Relaxed crystal structures

NaMgFe(SO4)3 (R3c), relaxed in r2SCAN+U:
{"group": "R3c", "cell": {"a": 8.559, "c": 21.788}, "sites": [["Na", "6a", 0, 0, 0.0003], ["Mg", "6a", 0, 0, 0.1441], ["Fe", "6a", 0, 0, 0.3511], ["S", "18b", 0.0411, 0.371, 0.4145], ["O", "18b", 0.0056, 0.2005, 0.6932], ["O", "18b", 0.0258, 0.1897, 0.4139], ["O", "18b", 0.144, 0.4599, 0.4713], ["O", "18b", 0.1556, 0.4729, 0.7506]]}

NdFe3(BO3)4 (R32), relaxed in r2SCAN+U:
{"group": "R32", "cell": {"a": 9.614, "c": 7.643}, "sites": [["Nd", "3a", 0, 0, 0], ["Fe", "9d", 0.5497, 0, 0], ["B", "3b", 0, 0, 0.5], ["B", "9e", 0.4472, 0, 0.5], ["O", "9e", 0.5906, 0, 0.5], ["O", "9e", 0.8564, 0, 0.5], ["O", "18f", 0.0249, 0.214, 0.1854]]}

Li2Fe(SO4)2 (P21/c), relaxed in r2SCAN+U:
{"group": "P2_1/c", "cell": {"a": 5.003, "b": 8.111, "c": 8.898, "beta": 121.82}, "sites": [["Li", "4e", 0.0076, 0.1327, 0.6029], ["Fe", "2a", 0, 0, 0], ["S", "4e", 0.3335, 0.6998, 0.2977], ["O", "4e", 0.1799, 0.5841, 0.1495], ["O", "4e", 0.1947, 0.6318, 0.7403], ["O", "4e", 0.2827, 0.6523, 0.4411], ["O", "4e", 0.3249, 0.205, 0.1329]]}

ErFe3(BO3)4 (R32), relaxed in r2SCAN+U:
{"group": "R32", "cell": {"a": 9.535, "c": 7.555}, "sites": [["Er", "3a", 0, 0, 0], ["Fe", "9d", 0.4525, 0, 0], ["B", "3b", 0, 0, 0.5], ["B", "9e", 0.5492, 0, 0.5], ["O", "9e", 0.1439, 0, 0.5], ["O", "9e", 0.4058, 0, 0.5], ["O", "18f", 0.0223, 0.8144, 0.1794]]}

Ba2FeUO6 (I4/mmm), relaxed in r2SCAN+U:
{"group": "I4/mmm", "cell": {"a": 6.009, "c": 8.316}, "sites": [["Ba", "4d", 0, 0.5, 0.25], ["Fe", "2a", 0, 0, 0], ["U", "2b", 0, 0, 0.5], ["O", "4e", 0, 0, 0.246], ["O", "8h", 0.2567, 0.2567, 0]]}
